Relaxed point defects in TlLu2Ta3Ba6O18 (P-3)

Each is one defect in a periodic cell, named by the atoms that it adds and removes. Nearby atoms may have rearranged, and its site needn't be the most stable one. Unless it was free, the lattice is the bulk crystal's, which may come from another functional.

One O vacancy (Ba18Lu6O53Ta9Tl3, charge -1, atomic moments summing to 0.9 μB), loosely relaxed in HSE06:
89
Lattice="8.9106 5.1445 0 0 10.289 0 0 0 14.5343" pbc="T T T"
Tl 2.846 5.067 0.021
Tl 0 0.559 0.424
O 1.214 3.51 1.048
Ba 8.892 12.194 1.045
Ba 3.133 11.932 1.145
O 4.563 3.973 1.224
Ba 5.763 6.823 1.155
O 7.468 9.025 1.187
O 1.61 9.169 1.215
O 4.378 9.271 1.204
O 7.313 14.332 1.211
O 6.022 11.887 1.454
O 3.07 6.816 1.576
Ta 2.961 8.555 2.445
Ta 5.968 13.67 2.425
Ta 8.884 8.628 2.47
O 0.067 5.151 3.297
O 5.897 5.068 3.459
O 7.576 7.609 3.504
O 2.986 10.27 3.457
O 1.357 2.613 3.582
Ba 5.866 10.272 3.625
O 4.554 12.885 3.642
Ba 3.046 5.101 3.653
O 1.595 7.844 3.695
O 4.446 7.878 3.66
O 7.385 12.962 3.653
Ba 0.003 10.195 3.757
Lu 0.015 6.837 4.844
Lu 5.955 6.82 4.823
Lu 2.957 11.97 4.828
O 1.539 5.775 6.007
O 7.486 5.8 6.044
O 4.353 5.876 6.005
Ba 2.993 8.546 6.042
O 1.372 11.014 6.024
O 4.512 10.952 6.041
O 7.342 10.971 5.973
Ba 5.936 13.678 6.038
Ba 0.011 3.368 6.114
O 2.992 3.415 6.169
O 0.024 8.546 6.197
O 6.019 8.548 6.169
Ta 2.969 5.109 7.242
Ta 5.957 10.249 7.232
Ta 0.002 10.25 7.284
O 5.95 11.957 8.233
O 2.918 6.807 8.251
O 8.871 6.819 8.259
O 1.587 4.32 8.417
O 4.414 4.401 8.385
O 4.577 9.456 8.412
O 7.399 9.548 8.392
O 1.464 9.564 8.396
Ba 5.941 6.828 8.48
Ba 2.974 11.967 8.469
Ba 8.895 11.963 8.482
O 7.538 14.62 8.451
Lu 2.964 8.548 9.662
Lu 8.906 8.546 9.67
Lu 5.927 13.691 9.662
O 1.523 2.348 10.845
O 4.47 7.505 10.84
O 7.282 7.64 10.814
O 1.3 7.668 10.782
O 4.342 12.699 10.753
Ba 2.958 5.143 10.92
Ba 5.928 10.271 10.885
O 7.413 12.65 10.866
O 0.026 5.142 10.981
O 5.942 5.143 10.994
Ba 8.901 5.144 11.045
O 3.055 10.254 10.999
Ta 5.912 6.839 12.071
Ta 2.987 11.975 12.056
Ta 8.888 12.038 12.054
O 2.982 3.391 12.958
O 1.471 6.231 13.112
O 5.868 8.56 13.066
O 8.814 13.646 13.101
O 7.375 6.163 13.154
Ba 8.885 8.601 13.19
O 1.669 11.164 13.225
O 4.465 11.333 13.239
Ba 5.988 3.504 13.339
O 4.601 6.076 13.289
Ba 2.884 8.612 13.325
O 7.6 11.14 13.307
Tl 5.969 10.243 14.501

One O vacancy (Ba18Lu6O53Ta9Tl3, charge -2), loosely relaxed in HSE06:
89
Lattice="8.9106 5.1445 0 0 10.289 0 0 0 14.5343" pbc="T T T"
Tl 2.5 5.065 0.214
Tl 0.028 0.361 0.329
O 0.93 2.948 1.037
Ba 5.831 6.802 1.107
Ba 3.137 11.881 1.099
Ba 8.742 12.203 1.101
O 7.122 14.347 1.131
O 1.649 8.951 1.186
O 4.377 9.326 1.208
O 7.418 9.174 1.333
O 4.393 3.938 1.384
O 5.948 11.912 1.439
O 3.373 6.81 1.714
Ta 5.89 3.404 2.435
Ta 3.017 8.522 2.456
Ta 8.866 8.603 2.519
O 0.148 5.19 3.268
O 2.906 10.311 3.421
O 5.892 5.071 3.501
O 7.634 7.518 3.501
Ba 5.866 10.317 3.612
O 7.452 12.984 3.565
O 1.414 2.784 3.683
Ba 3.034 5.106 3.695
O 1.668 7.802 3.731
O 4.511 8.033 3.772
Ba 0.024 10.165 3.754
O 4.635 12.824 3.757
Lu 0.023 6.832 4.82
Lu 5.951 6.833 4.837
Lu 2.954 11.971 4.832
O 7.302 11.03 5.945
O 1.323 0.785 5.997
O 4.328 5.932 6.011
Ba 5.952 13.68 6.04
Ba 0.037 3.374 6.145
O 1.506 5.772 6.066
O 7.459 5.8 6.082
Ba 2.993 8.54 6.05
O 4.469 10.907 6.084
O 3.031 3.422 6.193
O 0.026 8.57 6.158
O 6.104 8.551 6.187
Ta 5.963 10.245 7.227
Ta 2.979 5.108 7.26
Ta 0.007 10.256 7.275
O 5.938 11.951 8.242
O 2.917 6.794 8.288
O 8.879 6.808 8.289
O 1.528 9.584 8.305
O 1.63 4.278 8.44
O 4.468 4.43 8.351
O 4.633 9.401 8.423
O 7.452 9.59 8.359
Ba 5.936 6.837 8.491
Ba 2.981 11.969 8.474
Ba 8.894 11.971 8.475
O 7.592 14.585 8.469
Lu 2.945 8.556 9.658
Lu 8.898 8.565 9.676
Lu 5.937 13.695 9.659
O 4.3 2.486 10.721
O 1.172 7.812 10.683
O 7.232 7.699 10.774
O 1.487 2.393 10.907
O 0.005 5.185 10.934
O 4.413 7.53 10.893
O 3.071 10.315 10.895
Ba 5.933 10.274 10.876
O 7.341 12.649 10.914
Ba 2.964 5.116 10.96
Ba 8.898 5.15 11.026
O 5.929 5.175 10.957
Ta 2.994 11.99 12.047
Ta 5.886 6.836 12.074
Ta 8.897 12.064 12.052
O 1.606 6.344 12.865
O 3.027 3.342 13.032
O 7.417 6.206 13.071
O 5.903 8.554 13.095
O 4.533 11.307 13.147
O 8.78 13.654 13.12
Ba 8.849 8.552 13.163
O 1.74 11.073 13.178
Ba 5.877 3.523 13.328
O 4.646 6.048 13.312
Ba 2.934 8.586 13.318
O 7.711 11.081 13.35
Tl 5.983 10.258 14.499

One O vacancy (Ba18Lu6O53Ta9Tl3, charge -3, atomic moments summing to 1 μB), relaxed in HSE06:
89
Lattice="8.9106 5.1445 0 0 10.289 0 0 0 14.5343" pbc="T T T"
Tl 2.503 5.144 0.075
Tl 0.007 0.438 0.371
O 1.059 3.095 1.092
Ba 5.755 6.768 1.112
Ba 3.18 11.893 1.091
Ba 8.772 12.257 1.119
O 1.6 9.036 1.236
O 7.144 14.366 1.154
O 4.324 9.303 1.256
O 4.406 3.966 1.374
O 7.374 8.872 1.403
O 5.951 11.946 1.601
O 3.269 6.812 1.73
Ta 5.887 3.421 2.454
Ta 2.998 8.54 2.47
Ta 8.878 8.595 2.55
O 0.089 5.21 3.227
O 5.885 5.126 3.493
O 2.914 10.316 3.458
Ba 5.853 10.288 3.619
O 7.438 13.053 3.647
O 1.431 2.783 3.729
Ba 3.033 5.094 3.674
O 7.697 7.548 3.693
O 1.628 7.822 3.762
O 4.485 8.013 3.786
Ba 0.013 10.174 3.767
O 4.603 12.908 3.799
Lu 0.008 6.834 4.826
Lu 5.95 6.828 4.85
Lu 2.954 11.974 4.844
O 7.295 10.99 5.933
O 1.298 0.776 5.985
O 1.498 5.737 6.038
O 4.313 5.904 5.998
Ba 5.944 13.68 6.04
Ba 0.023 3.352 6.132
O 7.426 5.747 6.11
Ba 2.981 8.534 6.05
O 4.468 10.897 6.08
O 3.026 3.394 6.23
O 0.031 8.543 6.193
O 6.065 8.526 6.226
Ta 2.975 5.098 7.248
Ta 5.951 10.233 7.231
Ta 0.004 10.242 7.284
O 5.952 11.952 8.223
O 2.892 6.798 8.25
O 8.856 6.805 8.27
O 1.557 9.616 8.283
O 1.621 4.28 8.43
O 4.47 4.439 8.355
O 4.62 9.425 8.44
O 7.436 9.585 8.366
Ba 5.931 6.82 8.493
Ba 8.89 11.943 8.45
Ba 2.967 11.959 8.463
O 7.616 14.557 8.499
Lu 2.93 8.543 9.653
Lu 8.894 8.56 9.67
Lu 5.951 13.664 9.666
O 1.087 7.868 10.555
O 4.266 2.469 10.657
O 1.467 2.35 10.845
O 4.415 7.451 10.808
O 7.239 7.674 10.76
Ba 2.986 5.09 10.88
O 5.953 5.13 10.942
O 0.055 5.186 10.906
O 3.061 10.271 10.931
Ba 5.919 10.255 10.874
Ba 8.891 5.153 11.021
O 7.288 12.594 10.988
Ta 0.053 6.93 12.033
Ta 2.99 11.996 12.022
Ta 5.873 6.82 12.055
O 1.786 6.511 12.686
O 2.974 3.379 12.947
O 5.782 8.521 12.984
O 7.409 6.208 13.074
O 4.502 11.392 13.099
O 8.798 13.665 13.108
Ba 8.893 8.501 13.173
O 1.716 11.128 13.194
Ba 5.9 3.536 13.315
O 4.673 5.98 13.298
Ba 2.97 8.681 13.349
O 8.063 11.009 13.406
Tl 6.088 10.265 14.492

One O vacancy (Ba18Lu6O53Ta9Tl3, charge -4), loosely relaxed in HSE06:
89
Lattice="8.9106 5.1445 0 0 10.289 0 0 0 14.5343" pbc="T T T"
Tl 2.447 5.146 0.016
Tl 6.235 10.023 0.078
Tl 8.871 5.628 0.375
O 0.706 3.191 0.994
Ba 5.678 6.63 1.049
Ba 3.099 12.008 1.111
Ba 8.737 12.243 1.109
O 7.094 14.364 1.103
O 4.118 9.481 1.248
O 1.434 9.069 1.424
O 4.355 4.069 1.466
O 5.815 12.004 1.54
O 3.197 6.893 1.571
O 7.053 8.596 2.058
Ta 5.874 3.408 2.446
Ta 2.978 8.559 2.475
Ta 8.83 8.539 2.66
O 0.058 5.172 3.276
O 1.624 2.787 3.512
O 5.964 5.136 3.494
Ba 3.045 5.166 3.646
O 2.916 10.255 3.591
Ba 5.792 10.333 3.622
O 7.451 13.003 3.582
O 4.482 7.933 3.72
O 1.667 7.726 3.797
Ba 0.049 10.104 3.757
O 4.641 12.925 3.845
O 8.02 7.391 4.046
Lu 2.951 1.71 4.849
Lu 0.008 6.815 4.825
Lu 6.022 6.841 4.819
O 7.28 11.018 5.933
O 1.265 0.84 5.982
O 4.331 5.911 5.977
Ba 3.014 8.537 6.024
Ba 5.953 13.69 6.042
O 1.489 5.731 6.055
O 4.455 10.929 6.123
Ba 0.067 3.375 6.197
O 3.013 3.41 6.216
O 7.359 5.716 6.221
O 0.038 8.564 6.155
O 6.025 8.557 6.188
Ta 3.004 5.117 7.232
Ta 5.955 10.244 7.23
Ta 0.017 10.243 7.279
O 2.892 6.814 8.209
O 1.612 9.621 8.228
O 5.98 11.952 8.231
O 4.504 4.441 8.332
O 8.875 6.787 8.308
O 7.468 9.567 8.322
O 1.669 4.274 8.434
Ba 0.005 6.805 8.436
Ba 5.96 6.828 8.474
O 4.656 9.437 8.462
Ba 2.985 11.965 8.469
O 7.697 14.503 8.526
Lu 2.956 8.542 9.64
Lu 0.007 3.426 9.654
Lu 5.991 13.663 9.655
O 1.099 7.918 10.497
O 4.428 7.328 10.659
O 4.299 12.766 10.663
O 1.495 2.366 10.829
O 0.117 5.225 10.844
O 7.251 7.73 10.768
Ba 3.014 5.059 10.852
O 6.052 5.121 10.897
O 3.072 10.269 10.933
Ba 5.936 10.267 10.911
Ba 8.897 5.181 11.002
O 7.308 12.597 10.997
Ta 5.837 6.811 12.017
Ta 0.111 6.967 12.006
Ta 3.034 11.979 12.037
O 1.87 6.559 12.628
O 5.494 8.487 12.835
Ba 0.026 3.377 13.027
O 2.985 3.372 12.953
O 7.389 6.329 13.092
O 4.517 11.391 13.101
O 8.863 13.713 13.078
O 4.686 5.846 13.208
O 1.709 11.172 13.203
Ba 5.919 3.445 13.275
O 8.183 11.059 13.347
Ba 2.911 8.753 13.422
